Relaxed structures: P-3m1 CaMg2As2(0001) on Fm-3m ZrO2(111)

3 cells of CaMg2As2(0001) on 4 of ZrO2(111), with [01-10] along [10-1]; the film is strained by −4.3% and −4.3% in the plane and +2.5% along its normal. The learned potential PET-MAD placed the film on the substrate, for up to three pairs of terminations. DFT then relaxed up to 6 Å on each side of the interface, with the rest of the substrate held and the rest of the film rigid, and the same atoms of each slab alone.

The interface (18 As, 9 Ca, 18 Mg, 56 O and 28 Zr atoms), relaxed in r2SCAN+rVV10:
129
Lattice="7.1852 0 0 -3.5926 6.2226 0 0 0 56" pbc="T T F"
O 0.003 2.074 7.442
O 3.596 2.074 7.442
O -1.793 5.186 7.442
O 1.799 5.186 7.442
Zr 1.795 3.103 8.236
Zr 5.387 3.103 8.236
Zr -0.002 6.214 8.236
Zr 3.591 6.214 8.236
O 1.798 1.035 8.976
O 5.391 1.035 8.976
O 0.002 4.146 8.976
O 3.595 4.146 8.976
O -1.796 3.109 10.384
O 1.797 3.109 10.384
O -3.592 6.221 10.384
O 0.001 6.221 10.384
Zr 1.792 1.035 11.13
Zr 5.385 1.035 11.13
Zr -0.005 4.146 11.13
Zr 3.588 4.146 11.13
O 0.001 2.072 11.858
O 3.593 2.072 11.858
O -1.796 5.184 11.858
O 1.797 5.184 11.858
O 1.796 1.037 13.328
O 5.389 1.037 13.328
O 0 4.148 13.328
O 3.593 4.148 13.328
Zr 0 2.074 14.062
Zr 3.593 2.074 14.062
Zr -1.796 5.186 14.062
Zr 1.796 5.186 14.062
O 0 0 14.795
O 3.593 0 14.795
O -1.796 3.111 14.795
O 1.796 3.111 14.795
O 0 2.074 16.262
O 3.593 2.074 16.262
O -1.796 5.186 16.262
O 1.796 5.186 16.262
Zr 0 0 16.995
Zr 3.593 0 16.995
Zr -1.796 3.111 16.995
Zr 1.796 3.111 16.995
O 1.796 1.037 17.728
O 5.389 1.037 17.728
O 0 4.148 17.728
O 3.593 4.148 17.728
O 0 0 19.195
O 3.593 0 19.195
O -1.796 3.111 19.195
O 1.796 3.111 19.195
Zr 1.796 1.037 19.928
Zr 5.389 1.037 19.928
Zr 0 4.148 19.928
Zr 3.593 4.148 19.928
O 0 2.074 20.662
O 3.593 2.074 20.662
O -1.796 5.186 20.662
O 1.796 5.186 20.662
O 1.876 1.015 22.091
O 5.274 0.967 22.117
O 0.005 4.25 22.148
O 3.599 4.14 22.198
Zr 0.068 2.068 22.847
Zr 1.826 5.199 22.816
Zr 3.587 2.042 22.913
Zr -1.81 5.199 22.9
O 0.024 0.135 23.518
O -1.666 2.938 23.588
O 1.769 3.101 23.577
O 3.405 0.067 23.846
O -2.335 4.815 24.924
O 1.857 5.29 24.901
O 0.159 2.022 25.186
O 3.578 2.253 25.226
Zr -1.591 3.061 25.723
Zr 1.792 3.355 25.738
Zr -3.535 6.184 25.825
Zr 3.775 0.142 25.949
O -0.05 4.308 26.302
O 1.922 0.412 26.675
O 5.465 1.15 26.666
O 2.948 4.511 26.926
Mg 5.725 1.76 28.72
Mg -1.491 6.118 28.692
Mg 2.347 4.162 28.795
As 0.98 2.054 29.347
As 4.718 3.944 29.563
As 0.885 6.044 29.614
Ca 3.379 1.937 31.344
Ca -0.188 3.98 31.382
Ca 3.409 6.098 31.365
As 5.792 1.922 33.186
As 2.206 4.004 33.176
As -1.397 6.08 33.182
Mg 1.003 1.927 34.052
Mg 4.595 4.001 34.052
Mg 1.003 6.075 34.052
Mg 5.792 1.927 35.941
Mg 2.199 4.001 35.941
Mg -1.394 6.075 35.941
As 1.002 1.927 36.811
As 4.595 4.001 36.811
As 1.002 6.075 36.811
Ca 3.397 1.927 38.638
Ca -0.196 4.002 38.638
Ca 3.397 6.076 38.638
As 5.793 1.927 40.463
As 2.201 4.002 40.463
As -1.392 6.076 40.463
Mg 1.003 1.927 41.333
Mg 4.595 4.001 41.333
Mg 1.003 6.075 41.333
Mg 5.792 1.927 43.222
Mg 2.199 4.001 43.222
Mg -1.394 6.075 43.222
As 1.002 1.926 44.094
As 4.595 4.001 44.094
As 1.002 6.075 44.094
Ca 3.398 1.929 45.893
Ca -0.195 4.003 45.893
Ca 3.398 6.078 45.893
As 5.79 1.927 47.756
As 2.197 4.001 47.756
As -1.396 6.075 47.756
Mg 0.998 1.927 48.501
Mg 4.591 4.002 48.501
Mg 0.998 6.076 48.501

The strained slab of P-3m1 CaMg2As2(0001) alone (18 As, 9 Ca and 18 Mg atoms), relaxed in r2SCAN+rVV10:
45
Lattice="7.1852 0 0 -3.5926 6.2226 0 0 0 33.6" pbc="T T F"
Mg 5.801 1.886 6.931
Mg 2.208 3.961 6.931
Mg -1.384 6.034 6.931
As 1.011 1.886 7.661
As 4.603 3.96 7.662
As 1.01 6.035 7.663
Ca 3.406 1.886 9.526
Ca -0.187 3.96 9.526
Ca 3.406 6.034 9.527
As 5.801 1.886 11.342
As 2.208 3.96 11.342
As -1.384 6.034 11.342
Mg 1.011 1.886 12.215
Mg 4.604 3.96 12.215
Mg 1.011 6.034 12.215
Mg 5.8 1.886 14.104
Mg 2.207 3.96 14.104
Mg -1.385 6.034 14.104
As 1.01 1.886 14.973
As 4.603 3.96 14.973
As 1.01 6.035 14.973
Ca 3.405 1.886 16.8
Ca -0.188 3.961 16.8
Ca 3.405 6.035 16.8
As 5.801 1.887 18.626
As 2.209 3.961 18.626
As -1.384 6.035 18.626
Mg 1.011 1.886 19.496
Mg 4.604 3.96 19.496
Mg 1.011 6.034 19.496
Mg 5.8 1.886 21.384
Mg 2.207 3.96 21.384
Mg -1.385 6.034 21.384
As 1.01 1.886 22.256
As 4.603 3.96 22.256
As 1.01 6.034 22.256
Ca 3.406 1.888 24.056
Ca -0.186 3.962 24.056
Ca 3.406 6.037 24.056
As 5.798 1.886 25.919
As 2.205 3.96 25.919
As -1.387 6.035 25.919
Mg 1.007 1.887 26.664
Mg 4.599 3.961 26.664
Mg 1.007 6.035 26.664
